Relaxed structures from a DFT study of Al on Zn's site next to a vacancy of Zn in ZnO (P63mc)

They can include metastable forms and reference structures, such as a clean host or a free molecule. Learned potentials proposed many of the starting structures, and made any amorphous part.

A periodic cell (1 Al, 150 O and 148 Zn atoms, charge -1), relaxed in HSE06:
299
Lattice="16.2469 0 0 -8.1234 14.0702 0 0 0 15.663" pbc="T T T"
Zn 6.5 1.86 0.005
Zn 9.753 1.887 0.004
Zn -1.629 4.693 -0.002
Zn 4.877 4.689 0.009
Zn 8.118 4.685 0.001
Zn 11.368 4.696 0.001
Zn -3.253 7.503 0
Zn 6.498 7.495 0.004
Zn 1.633 10.317 0.003
Zn 3.242 13.137 0.001
Zn 0.022 13.155 0.015
O -3.216 13.13 1.788
O -0.017 1.897 1.981
O 3.273 1.881 1.979
O 6.499 1.865 1.984
O 9.744 1.88 1.99
O 12.987 1.883 1.987
O -1.633 4.701 1.988
O 1.629 4.691 1.977
O 4.882 4.69 1.994
O 8.12 4.684 1.988
O 11.367 4.693 1.989
O -3.248 7.5 1.988
O 0 7.51 1.983
O 3.249 7.503 1.986
O 6.496 7.492 1.992
O 9.748 7.502 1.985
O -4.859 10.306 1.974
O -1.625 10.326 1.975
O 1.621 10.32 1.989
O 4.868 10.315 1.98
O 8.117 10.297 1.985
O 0 13.139 1.993
O 3.233 13.137 1.989
O 6.474 13.139 1.982
O -6.492 13.138 2.316
Zn -4.892 12.189 2.549
Zn 8.128 12.202 2.549
Zn 1.612 0.937 2.56
Zn 4.866 0.931 2.591
Zn 8.13 0.944 2.622
Zn 11.375 0.94 2.611
Zn 14.627 0.936 2.595
Zn 3.249 3.75 2.601
Zn 6.497 3.747 2.613
Zn -0.003 3.756 2.597
Zn 9.748 3.756 2.616
Zn 12.997 3.754 2.608
Zn -1.624 6.569 2.612
Zn 1.624 6.561 2.601
Zn 4.872 6.565 2.614
Zn 8.125 6.567 2.608
Zn 11.371 6.57 2.61
Zn -3.25 9.375 2.605
Zn -0.001 9.38 2.609
Zn 3.252 9.379 2.605
Zn 6.498 9.38 2.599
Zn 9.747 9.391 2.597
Zn -1.616 12.19 2.599
Zn 1.627 12.191 2.62
Zn 4.872 12.195 2.596
O 4.885 0.923 4.566
O 8.124 0.938 4.603
O 11.364 0.94 4.599
O 14.613 0.945 4.59
O 1.627 0.989 4.603
O 6.5 3.746 4.599
O -0.005 3.769 4.589
O 3.258 3.76 4.59
O 9.746 3.752 4.603
O 12.992 3.758 4.597
O -1.624 6.572 4.599
O 1.623 6.569 4.592
O 4.871 6.564 4.601
O 8.124 6.56 4.597
O 11.374 6.566 4.599
O -3.238 9.373 4.591
O -0.002 9.384 4.595
O 3.243 9.378 4.595
O 6.489 9.367 4.591
O 9.754 9.374 4.589
O -4.812 12.174 4.576
O -1.622 12.2 4.57
O 1.617 12.192 4.604
O 4.855 12.192 4.589
O 8.085 12.17 4.6
Zn -6.495 13.132 5.052
Zn -0.002 1.882 5.202
Zn 3.254 1.876 5.203
Zn 6.494 1.871 5.221
Zn 9.748 1.878 5.231
Zn 12.996 1.878 5.213
Zn -1.626 4.693 5.217
Zn 1.626 4.687 5.21
Zn 4.875 4.69 5.223
Zn 8.121 4.689 5.227
Zn 11.372 4.692 5.224
Zn -3.249 7.504 5.224
Zn 0.002 7.505 5.221
Zn 3.247 7.503 5.22
Zn 6.498 7.502 5.219
Zn 9.747 7.507 5.217
Zn -4.869 10.319 5.204
Zn -1.627 10.322 5.217
Zn 1.625 10.316 5.225
Zn 4.875 10.319 5.209
Zn 8.12 10.316 5.201
Zn -3.246 13.129 5.233
Zn -0.002 13.132 5.226
Zn 3.247 13.133 5.221
Zn 6.494 13.131 5.197
O -6.492 13.13 7.112
O -0.005 1.883 7.194
O 3.264 1.879 7.193
O 6.501 1.875 7.206
O 9.743 1.876 7.217
O 12.989 1.881 7.2
O -1.627 4.695 7.205
O 1.627 4.693 7.199
O 4.877 4.689 7.21
O 8.121 4.688 7.213
O 11.37 4.692 7.211
O -3.248 7.507 7.212
O 0.001 7.507 7.21
O 3.248 7.503 7.208
O 6.497 7.499 7.206
O 9.748 7.499 7.204
O -4.869 10.312 7.194
O -1.623 10.321 7.204
O 1.622 10.318 7.213
O 4.869 10.315 7.197
O 8.124 10.307 7.194
O -3.237 13.135 7.211
O -0.002 13.132 7.211
O 3.243 13.133 7.208
O 6.488 13.135 7.19
Zn 1.626 0.918 7.773
Zn 4.873 0.94 7.833
Zn 8.12 0.936 7.842
Zn 11.375 0.937 7.833
Zn 14.622 0.938 7.809
Zn 3.247 3.747 7.827
Zn 6.497 3.749 7.839
Zn 0.002 3.751 7.822
Zn 9.748 3.754 7.837
Zn 12.999 3.753 7.831
Zn -1.624 6.567 7.835
Zn 1.625 6.563 7.834
Zn 4.874 6.565 7.834
Zn 8.123 6.569 7.833
Zn 11.372 6.569 7.834
Zn -3.251 9.386 7.836
Zn -0.003 9.381 7.839
Zn 3.252 9.38 7.833
Zn 6.499 9.383 7.82
Zn 9.75 9.383 7.819
Zn -4.894 12.201 7.786
Zn -1.624 12.191 7.844
Zn 1.625 12.194 7.839
Zn 4.877 12.193 7.821
Zn 8.14 12.205 7.767
O 1.628 0.933 9.768
O 4.878 0.938 9.815
O 8.12 0.936 9.832
O 11.372 0.938 9.818
O 14.617 0.941 9.79
O 3.248 3.749 9.812
O 6.498 3.747 9.827
O 0.002 3.756 9.805
O 9.747 3.753 9.823
O 12.997 3.754 9.816
O -1.625 6.568 9.821
O 1.625 6.564 9.821
O 4.874 6.563 9.82
O 8.124 6.566 9.819
O 11.373 6.568 9.819
O -3.247 9.387 9.824
O -0.003 9.382 9.828
O 3.25 9.379 9.819
O 6.495 9.379 9.803
O 9.755 9.38 9.803
O -4.875 12.194 9.776
O -1.621 12.191 9.827
O 1.622 12.196 9.826
O 4.871 12.19 9.803
O 8.128 12.198 9.76
Zn 0.006 1.866 10.414
Zn 3.237 1.865 10.432
Zn 9.752 1.876 10.444
Zn 13.006 1.873 10.441
Zn -1.62 4.685 10.444
Zn 1.624 4.683 10.448
Zn 4.867 4.686 10.447
Zn 8.121 4.693 10.447
Zn 11.376 4.692 10.445
Zn -3.25 7.508 10.444
Zn 0.001 7.501 10.448
Zn 3.251 7.503 10.447
Zn 6.499 7.512 10.445
Zn 9.747 7.514 10.444
Zn -4.881 10.335 10.444
Zn 1.628 10.317 10.447
Zn 4.881 10.321 10.445
Zn 8.125 10.332 10.416
Zn -6.502 13.13 10.42
Zn -3.265 13.126 10.426
Zn 3.259 13.13 10.445
Zn 6.511 13.13 10.414
Zn 6.491 1.873 10.458
Zn -1.627 10.319 10.461
Zn -0.001 13.13 10.457
O -0.009 1.872 12.383
O 3.268 1.863 12.409
O 9.747 1.877 12.43
O 12.993 1.881 12.423
O -1.622 4.69 12.426
O 1.628 4.681 12.432
O 4.87 4.686 12.43
O 8.119 4.689 12.434
O 11.373 4.694 12.429
O -3.248 7.511 12.428
O 0.003 7.506 12.434
O 3.248 7.503 12.431
O 6.497 7.505 12.427
O 9.748 7.507 12.429
O -4.878 10.336 12.425
O 1.627 10.316 12.433
O 4.878 10.321 12.427
O 8.128 10.311 12.384
O -6.487 13.122 12.389
O -3.246 13.133 12.406
O 3.25 13.132 12.428
O 6.495 13.143 12.382
O 6.49 1.867 12.453
O -1.624 10.332 12.456
O -0.007 13.126 12.451
Zn 4.858 0.919 13.038
Zn 14.633 0.93 13.044
Zn 9.739 9.398 13.046
Zn 1.611 0.905 13.085
Zn 8.129 0.94 13.054
Zn 11.381 0.937 13.053
Zn 0.002 3.722 13.061
Zn 3.244 3.724 13.064
Zn 6.492 3.755 13.054
Zn 9.75 3.756 13.052
Zn 13.003 3.751 13.054
Zn -1.626 6.563 13.055
Zn 1.627 6.554 13.058
Zn 4.876 6.565 13.054
Zn 8.122 6.574 13.054
Zn 11.372 6.573 13.053
Zn -3.27 9.391 13.06
Zn 0.004 9.379 13.057
Zn 3.263 9.382 13.057
Zn 6.519 9.397 13.061
Zn -4.901 12.222 13.109
Zn -1.646 12.206 13.051
Zn 1.636 12.192 13.054
Zn 4.904 12.204 13.061
Zn 8.139 12.207 13.085
O 8.126 0.944 15.041
O 11.36 0.944 15.039
O 14.598 0.95 15.025
O 1.624 1.129 14.96
O 3.288 3.742 15.044
O 6.494 3.721 15.044
O -0.021 3.778 15.037
O 9.743 3.755 15.038
O 12.985 3.76 15.039
O -1.626 6.575 15.038
O 1.625 6.56 15.043
O 4.874 6.555 15.039
O 8.127 6.556 15.041
O 11.369 6.567 15.039
O 6.485 9.34 15.037
O -3.239 9.365 15.039
O -0.012 9.403 15.046
O 3.247 9.378 15.042
O 9.768 9.389 15.033
O 7.942 12.087 14.959
O -4.512 12.154 15.011
O 1.601 12.194 15.041
O 4.83 12.199 15.036
O 4.904 0.752 15.089
O -1.698 12.294 15.103
Zn 0.015 1.842 15.645
Zn 1.631 4.655 15.643
Zn 4.897 10.33 15.647
Zn -4.88 10.363 15.648
Al -3.22 13.11 15.647
Zn 6.532 13.131 15.646
Zn 3.212 1.827 15.661
Zn 12.998 1.878 15.66
Zn 0.001 7.505 15.656
Zn 3.253 7.5 15.66
Zn 9.747 7.521 15.659
Zn -1.647 10.321 15.655
Zn 8.128 10.348 15.653

The perfect supercell (150 O and 150 Zn atoms), relaxed in DD-r2SCAN (23.1% exact exchange):
300
Lattice="16.1289 0 0 -8.0644 13.968 0 0 0 15.5288" pbc="T T T"
O -0.001 1.862 1.967
O 3.225 1.863 1.967
O 6.451 1.862 1.967
O 9.677 1.862 1.967
O 12.902 1.862 1.967
O -1.614 4.656 1.967
O 1.612 4.656 1.967
O 4.838 4.656 1.967
O 8.064 4.656 1.967
O 11.289 4.656 1.967
O -3.227 7.45 1.967
O -0.001 7.45 1.967
O 3.225 7.45 1.967
O 6.451 7.45 1.967
O 9.676 7.45 1.967
O -4.839 10.243 1.967
O -1.613 10.243 1.967
O 1.612 10.243 1.967
O 4.838 10.243 1.967
O 8.064 10.243 1.967
O -6.452 13.037 1.967
O -3.226 13.037 1.967
O -0.001 13.037 1.967
O 3.225 13.037 1.967
O 6.451 13.037 1.967
Zn 1.612 0.931 2.583
Zn 4.838 0.931 2.583
Zn 8.064 0.931 2.583
Zn 11.289 0.931 2.583
Zn 14.515 0.931 2.583
Zn -0.001 3.725 2.583
Zn 3.225 3.725 2.583
Zn 6.451 3.725 2.583
Zn 9.676 3.725 2.583
Zn 12.902 3.725 2.583
Zn -1.614 6.519 2.583
Zn 1.612 6.519 2.583
Zn 4.838 6.518 2.583
Zn 8.064 6.518 2.583
Zn 11.289 6.518 2.583
Zn -3.226 9.312 2.583
Zn 0 9.312 2.583
Zn 3.225 9.312 2.583
Zn 6.451 9.312 2.583
Zn 9.676 9.312 2.583
Zn -4.839 12.105 2.583
Zn -1.613 12.106 2.583
Zn 1.612 12.106 2.583
Zn 4.838 12.106 2.584
Zn 8.064 12.105 2.584
O 1.612 0.931 4.555
O 4.838 0.931 4.555
O 8.064 0.931 4.555
O 11.29 0.931 4.555
O 14.515 0.931 4.555
O -0.001 3.725 4.555
O 3.225 3.725 4.555
O 6.451 3.725 4.555
O 9.677 3.725 4.555
O 12.902 3.725 4.555
O -1.614 6.519 4.555
O 1.612 6.519 4.555
O 4.838 6.519 4.555
O 8.064 6.519 4.555
O 11.29 6.518 4.555
O -3.226 9.312 4.555
O 0 9.312 4.555
O 3.225 9.312 4.555
O 6.451 9.312 4.555
O 9.677 9.312 4.555
O -4.839 12.106 4.555
O -1.613 12.106 4.555
O 1.612 12.106 4.555
O 4.838 12.106 4.555
O 8.064 12.106 4.555
Zn -0.001 1.863 5.171
Zn 3.225 1.863 5.171
Zn 6.451 1.863 5.171
Zn 9.677 1.863 5.171
Zn 12.902 1.863 5.171
Zn -1.614 4.656 5.171
Zn 1.612 4.656 5.171
Zn 4.838 4.656 5.171
Zn 8.064 4.656 5.171
Zn 11.289 4.656 5.172
Zn -3.226 7.45 5.171
Zn -0.001 7.45 5.171
Zn 3.225 7.45 5.171
Zn 6.451 7.45 5.171
Zn 9.677 7.45 5.171
Zn -4.839 10.243 5.171
Zn -1.613 10.243 5.171
Zn 1.612 10.243 5.171
Zn 4.838 10.243 5.171
Zn 8.064 10.243 5.171
Zn -6.452 13.037 5.171
Zn -3.226 13.037 5.171
Zn 0 13.037 5.171
Zn 3.225 13.037 5.172
Zn 6.451 13.037 5.172
O -0.001 1.862 7.143
O 3.225 1.863 7.143
O 6.451 1.863 7.143
O 9.677 1.863 7.143
O 12.902 1.862 7.143
O -1.614 4.656 7.143
O 1.612 4.656 7.143
O 4.838 4.656 7.143
O 8.064 4.656 7.143
O 11.289 4.656 7.143
O -3.227 7.45 7.143
O -0.001 7.45 7.143
O 3.225 7.45 7.143
O 6.451 7.45 7.143
O 9.677 7.45 7.143
O -4.839 10.243 7.143
O -1.613 10.243 7.143
O 1.612 10.243 7.143
O 4.838 10.243 7.143
O 8.064 10.243 7.143
O -6.452 13.037 7.143
O -3.226 13.037 7.143
O 0 13.037 7.143
O 3.225 13.037 7.143
O 6.451 13.037 7.143
Zn 1.612 0.931 7.759
Zn 4.838 0.931 7.759
Zn 8.064 0.931 7.76
Zn 11.29 0.931 7.76
Zn 14.515 0.931 7.759
Zn -0.001 3.725 7.759
Zn 3.225 3.725 7.759
Zn 6.451 3.725 7.76
Zn 9.677 3.725 7.76
Zn 12.902 3.725 7.76
Zn -1.614 6.519 7.759
Zn 1.612 6.519 7.759
Zn 4.838 6.519 7.76
Zn 8.064 6.519 7.76
Zn 11.289 6.519 7.76
Zn -3.226 9.312 7.759
Zn -0.001 9.312 7.759
Zn 3.225 9.312 7.759
Zn 6.451 9.312 7.76
Zn 9.676 9.312 7.759
Zn -4.839 12.106 7.759
Zn -1.613 12.106 7.759
Zn 1.612 12.106 7.76
Zn 4.838 12.106 7.76
Zn 8.064 12.105 7.759
O 1.612 0.931 9.731
O 4.838 0.931 9.731
O 8.064 0.931 9.731
O 11.29 0.931 9.731
O 14.515 0.931 9.731
O -0.001 3.725 9.731
O 3.225 3.725 9.731
O 6.451 3.725 9.731
O 9.677 3.725 9.731
O 12.902 3.725 9.731
O -1.614 6.519 9.731
O 1.612 6.519 9.731
O 4.838 6.519 9.731
O 8.064 6.519 9.731
O 11.289 6.519 9.731
O -3.226 9.312 9.731
O 0 9.312 9.731
O 3.225 9.312 9.731
O 6.451 9.312 9.731
O 9.676 9.312 9.731
O -4.839 12.106 9.731
O -1.613 12.106 9.731
O 1.612 12.106 9.731
O 4.838 12.106 9.731
O 8.064 12.106 9.731
Zn -0.001 1.862 10.347
Zn 3.225 1.862 10.347
Zn 6.451 1.863 10.348
Zn 9.677 1.863 10.348
Zn 12.902 1.862 10.348
Zn -1.614 4.656 10.348
Zn 1.612 4.656 10.348
Zn 4.838 4.656 10.348
Zn 8.064 4.656 10.348
Zn 11.29 4.656 10.348
Zn -3.226 7.45 10.348
Zn -0.001 7.45 10.348
Zn 3.225 7.45 10.348
Zn 6.451 7.45 10.348
Zn 9.677 7.45 10.348
Zn -4.839 10.243 10.347
Zn -1.613 10.243 10.348
Zn 1.612 10.243 10.348
Zn 4.838 10.243 10.348
Zn 8.064 10.243 10.348
Zn -6.452 13.037 10.348
Zn -3.226 13.037 10.348
Zn 0 13.037 10.348
Zn 3.225 13.037 10.348
Zn 6.451 13.037 10.348
O -0.001 1.862 12.319
O 3.225 1.862 12.319
O 6.451 1.863 12.319
O 9.677 1.863 12.319
O 12.902 1.862 12.319
O -1.614 4.656 12.319
O 1.612 4.656 12.319
O 4.838 4.656 12.319
O 8.064 4.656 12.319
O 11.289 4.656 12.319
O -3.227 7.45 12.319
O -0.001 7.45 12.319
O 3.225 7.45 12.319
O 6.451 7.45 12.319
O 9.676 7.45 12.319
O -4.839 10.243 12.319
O -1.613 10.243 12.319
O 1.612 10.243 12.319
O 4.838 10.243 12.319
O 8.064 10.243 12.319
O -6.452 13.037 12.319
O -3.226 13.037 12.319
O 0 13.037 12.319
O 3.225 13.037 12.319
O 6.451 13.037 12.319
Zn 1.612 0.931 12.936
Zn 4.838 0.931 12.936
Zn 8.064 0.931 12.936
Zn 11.289 0.931 12.936
Zn 14.515 0.931 12.936
Zn -0.001 3.725 12.936
Zn 3.225 3.725 12.936
Zn 6.451 3.725 12.936
Zn 9.677 3.725 12.936
Zn 12.902 3.725 12.936
Zn -1.614 6.518 12.936
Zn 1.612 6.518 12.936
Zn 4.838 6.519 12.936
Zn 8.064 6.519 12.936
Zn 11.289 6.518 12.936
Zn -3.226 9.312 12.936
Zn -0.001 9.312 12.936
Zn 3.225 9.312 12.936
Zn 6.451 9.312 12.936
Zn 9.676 9.312 12.936
Zn -4.839 12.106 12.936
Zn -1.613 12.106 12.936
Zn 1.612 12.106 12.936
Zn 4.838 12.106 12.936
Zn 8.064 12.105 12.936
O 1.612 0.931 14.907
O 4.838 0.931 14.907
O 8.064 0.931 14.907
O 11.289 0.931 14.907
O 14.515 0.931 14.907
O -0.001 3.725 14.907
O 3.225 3.725 14.907
O 6.451 3.725 14.907
O 9.677 3.725 14.907
O 12.902 3.725 14.907
O -1.614 6.518 14.907
O 1.612 6.519 14.907
O 4.838 6.518 14.907
O 8.064 6.518 14.907
O 11.289 6.518 14.907
O -3.226 9.312 14.907
O -0.001 9.312 14.907
O 3.225 9.312 14.908
O 6.451 9.312 14.908
O 9.676 9.312 14.907
O -4.839 12.106 14.907
O -1.613 12.106 14.907
O 1.612 12.106 14.907
O 4.838 12.106 14.907
O 8.064 12.105 14.907
Zn -0.001 1.862 15.524
Zn 3.225 1.862 15.524
Zn 6.451 1.863 15.524
Zn 9.677 1.863 15.524
Zn 12.902 1.862 15.524
Zn -1.614 4.656 15.524
Zn 1.612 4.656 15.524
Zn 4.838 4.656 15.524
Zn 8.064 4.656 15.524
Zn 11.289 4.656 15.524
Zn -3.227 7.45 15.524
Zn -0.001 7.45 15.524
Zn 3.225 7.45 15.524
Zn 6.451 7.45 15.524
Zn 9.677 7.45 15.524
Zn -4.84 10.243 15.524
Zn -1.614 10.243 15.524
Zn 1.612 10.243 15.524
Zn 4.838 10.243 15.524
Zn 8.064 10.243 15.524
Zn -6.452 13.037 15.524
Zn -3.226 13.037 15.524
Zn 0 13.037 15.524
Zn 3.225 13.037 15.524
Zn 6.451 13.037 15.524

A periodic cell (1 Al, 150 O and 148 Zn atoms, charge +1, net moment 2 μB), relaxed in DD-r2SCAN (23.1% exact exchange):
299
Lattice="16.1289 0 0 -8.0644 13.968 0 0 0 15.5288" pbc="T T T"
Al -0.001 1.88 0.016
Zn 3.212 1.864 0.01
Zn 12.915 1.864 0.01
Zn -1.588 4.624 -0.001
Zn 1.587 4.624 -0.001
Zn 4.844 4.66 0.007
Zn 11.284 4.66 0.007
Zn -3.23 7.445 0.011
Zn 3.228 7.445 0.011
Zn -0.001 7.451 0.035
Zn -1.614 10.24 -0.001
Zn 1.612 10.24 -0.001
Zn -3.223 13.032 0.001
Zn 3.222 13.032 0.001
O -0.001 1.815 1.821
O 3.218 1.859 1.968
O 6.448 1.859 1.959
O 9.679 1.859 1.959
O 12.91 1.859 1.968
O -1.627 4.653 1.985
O 1.626 4.653 1.985
O 4.842 4.654 1.97
O 8.064 4.653 1.962
O 11.286 4.654 1.97
O -3.226 7.447 1.973
O -0.001 7.445 1.989
O 3.225 7.447 1.973
O 6.45 7.448 1.962
O 9.677 7.448 1.962
O -4.839 10.242 1.96
O -1.613 10.24 1.966
O 1.612 10.24 1.966
O 4.838 10.242 1.96
O 8.064 10.24 1.958
O -6.454 13.032 1.955
O -3.227 13.035 1.967
O -0.001 13.034 1.965
O 3.226 13.035 1.967
O 6.452 13.032 1.955
Zn -0.001 3.718 2.536
Zn 1.621 0.913 2.581
Zn 4.842 0.927 2.586
Zn 8.064 0.929 2.581
Zn 11.286 0.927 2.586
Zn 14.507 0.913 2.581
Zn 3.235 3.725 2.596
Zn 6.456 3.72 2.586
Zn 9.672 3.72 2.586
Zn 12.892 3.725 2.596
Zn -1.619 6.513 2.599
Zn 1.618 6.513 2.599
Zn 4.842 6.518 2.589
Zn 8.064 6.517 2.581
Zn 11.285 6.518 2.589
Zn -3.228 9.313 2.587
Zn -0.001 9.316 2.594
Zn 3.227 9.313 2.587
Zn 6.451 9.31 2.582
Zn 9.676 9.31 2.582
Zn -4.838 12.1 2.584
Zn -1.613 12.104 2.587
Zn 1.611 12.104 2.587
Zn 4.837 12.1 2.584
Zn 8.064 12.095 2.582
O 1.605 0.929 4.533
O 14.522 0.929 4.533
O -0.001 3.705 4.514
O 8.064 12.106 4.548
O 4.837 0.927 4.553
O 8.064 0.93 4.551
O 11.29 0.927 4.553
O 3.229 3.718 4.563
O 6.452 3.721 4.555
O 9.675 3.721 4.555
O 12.898 3.718 4.563
O -1.614 6.515 4.569
O 1.613 6.515 4.569
O 4.84 6.517 4.557
O 8.064 6.517 4.552
O 11.288 6.517 4.557
O -3.229 9.313 4.556
O -0.001 9.315 4.562
O 3.227 9.313 4.556
O 6.452 9.314 4.552
O 9.676 9.314 4.552
O -4.842 12.107 4.551
O -1.615 12.105 4.556
O 1.613 12.105 4.556
O 4.841 12.107 4.551
Zn -0.001 1.855 5.168
Zn 3.224 1.853 5.168
Zn 6.451 1.858 5.173
Zn 9.676 1.858 5.173
Zn 12.903 1.853 5.168
Zn -1.609 4.646 5.156
Zn 1.608 4.646 5.156
Zn 4.843 4.655 5.173
Zn 8.064 4.655 5.171
Zn 11.284 4.655 5.173
Zn -3.232 7.451 5.173
Zn -0.001 7.453 5.171
Zn 3.23 7.451 5.173
Zn 6.454 7.452 5.171
Zn 9.674 7.452 5.171
Zn -4.842 10.245 5.174
Zn -1.616 10.244 5.175
Zn 1.615 10.244 5.175
Zn 4.841 10.245 5.174
Zn 8.064 10.245 5.175
Zn -6.454 13.033 5.173
Zn -3.228 13.033 5.175
Zn -0.001 13.036 5.171
Zn 3.227 13.033 5.175
Zn 6.453 13.033 5.173
O -0.001 1.852 7.127
O 3.223 1.854 7.136
O 6.45 1.859 7.144
O 9.678 1.859 7.144
O 12.905 1.854 7.136
O -1.617 4.652 7.137
O 1.616 4.652 7.137
O 4.843 4.657 7.145
O 8.064 4.656 7.143
O 11.285 4.657 7.145
O -3.232 7.453 7.145
O -0.001 7.453 7.145
O 3.231 7.453 7.145
O 6.453 7.453 7.143
O 9.675 7.453 7.142
O -4.842 10.248 7.145
O -1.616 10.243 7.146
O 1.614 10.243 7.146
O 4.841 10.248 7.145
O 8.064 10.251 7.146
O -6.456 13.038 7.139
O -3.23 13.035 7.146
O -0.001 13.036 7.142
O 3.229 13.035 7.146
O 6.455 13.038 7.139
Zn -0.001 3.709 7.714
Zn 3.236 3.713 7.738
Zn 12.891 3.713 7.738
Zn -1.618 6.524 7.734
Zn 1.616 6.524 7.734
Zn 1.61 0.927 7.766
Zn 4.837 0.928 7.762
Zn 8.064 0.929 7.76
Zn 11.29 0.928 7.762
Zn 14.517 0.927 7.766
Zn 6.455 3.721 7.757
Zn 9.672 3.721 7.757
Zn 4.844 6.52 7.757
Zn 8.064 6.519 7.756
Zn 11.284 6.52 7.757
Zn -3.231 9.318 7.759
Zn -0.001 9.318 7.756
Zn 3.23 9.318 7.759
Zn 6.453 9.316 7.759
Zn 9.674 9.316 7.759
Zn -4.846 12.11 7.766
Zn -1.614 12.107 7.757
Zn 1.613 12.107 7.757
Zn 4.844 12.11 7.766
Zn 8.064 12.111 7.774
O 1.613 0.941 9.726
O 4.837 0.931 9.736
O 8.064 0.93 9.733
O 11.29 0.931 9.736
O 14.515 0.941 9.726
O -0.001 3.724 9.695
O 3.232 3.715 9.723
O 6.453 3.721 9.732
O 9.675 3.721 9.732
O 12.896 3.715 9.723
O -1.613 6.519 9.72
O 1.612 6.519 9.72
O 4.838 6.517 9.733
O 8.064 6.519 9.729
O 11.29 6.517 9.733
O -3.23 9.314 9.734
O -0.001 9.313 9.732
O 3.229 9.314 9.734
O 6.453 9.315 9.731
O 9.674 9.315 9.731
O -4.849 12.114 9.739
O -1.614 12.106 9.73
O 1.613 12.106 9.73
O 4.848 12.114 9.739
O 8.064 12.121 9.748
Zn -1.605 4.641 10.222
Zn 1.603 4.641 10.222
Zn 6.452 1.859 10.347
Zn 9.676 1.859 10.347
Zn 4.845 4.655 10.335
Zn 8.064 4.658 10.34
Zn 11.283 4.655 10.335
Zn -3.231 7.454 10.335
Zn -0.001 7.455 10.326
Zn 3.23 7.454 10.335
Zn 6.454 7.454 10.342
Zn 9.674 7.454 10.342
Zn -1.616 10.246 10.342
Zn 1.615 10.246 10.342
Zn -4.845 10.251 10.344
Zn 4.844 10.251 10.344
Zn 8.064 10.253 10.345
Zn -3.228 13.034 10.343
Zn -0.001 13.035 10.344
Zn 3.227 13.034 10.343
Zn 3.222 1.85 10.352
Zn 12.906 1.85 10.352
Zn -0.001 1.871 10.4
Zn -6.455 13.058 10.371
Zn 6.454 13.058 10.371
O -1.838 4.789 12.222
O 1.836 4.789 12.222
O -0.001 1.833 12.3
O 3.227 1.842 12.337
O 12.901 1.842 12.337
O 6.448 1.86 12.323
O 9.679 1.86 12.323
O 4.839 4.656 12.314
O 8.064 4.661 12.314
O 11.288 4.656 12.314
O -3.227 7.448 12.317
O 3.226 7.448 12.317
O -0.001 7.458 12.311
O 6.451 7.453 12.316
O 9.677 7.453 12.316
O -4.843 10.247 12.319
O -1.618 10.237 12.317
O 1.616 10.237 12.317
O 4.842 10.247 12.319
O 8.064 10.256 12.319
O -3.221 13.026 12.317
O -0.001 13.033 12.318
O 3.22 13.026 12.317
O -6.442 13.06 12.351
O 6.441 13.06 12.351
Zn 4.848 0.908 12.935
Zn 8.064 0.926 12.933
Zn 11.28 0.908 12.935
Zn 1.56 0.982 12.928
Zn 14.567 0.982 12.928
Zn 6.464 3.722 12.933
Zn 9.664 3.722 12.933
Zn 4.849 6.522 12.937
Zn 8.064 6.524 12.934
Zn 11.279 6.522 12.937
Zn -3.238 9.325 12.935
Zn -0.001 9.339 12.937
Zn 3.237 9.325 12.935
Zn 6.457 9.318 12.932
Zn 9.671 9.318 12.932
Zn -4.84 12.111 12.934
Zn -1.611 12.101 12.934
Zn 1.609 12.101 12.934
Zn 4.839 12.111 12.934
Zn 8.064 12.122 12.924
Zn 3.31 3.657 12.975
Zn 12.818 3.657 12.975
Zn -1.607 6.626 12.991
Zn 1.606 6.626 12.991
O 4.807 0.932 14.91
O 8.064 0.93 14.906
O 11.321 0.932 14.91
O 3.222 3.721 14.913
O 6.446 3.721 14.902
O 9.682 3.721 14.902
O 12.906 3.721 14.913
O -1.602 6.494 14.924
O 1.6 6.494 14.924
O 4.834 6.516 14.905
O 8.064 6.517 14.904
O 11.294 6.516 14.905
O -3.226 9.305 14.905
O -0.001 9.297 14.906
O 3.225 9.305 14.905
O 6.449 9.315 14.903
O 9.679 9.315 14.903
O -4.852 12.127 14.91
O -1.615 12.102 14.906
O 1.614 12.102 14.906
O 4.85 12.127 14.91
O 8.064 12.115 14.902
O 1.464 1.018 14.985
O 14.663 1.018 14.985
O -0.001 3.574 15.178
Zn 6.444 1.857 15.52
Zn 9.684 1.857 15.52
Zn 8.064 4.653 15.522
Zn 6.452 7.452 15.522
Zn 9.676 7.452 15.522
Zn -4.84 10.25 15.52
Zn 4.839 10.25 15.52
Zn 8.064 10.245 15.517
Zn -6.463 13.04 15.52
Zn -0.001 13.034 15.526
Zn 6.462 13.04 15.52
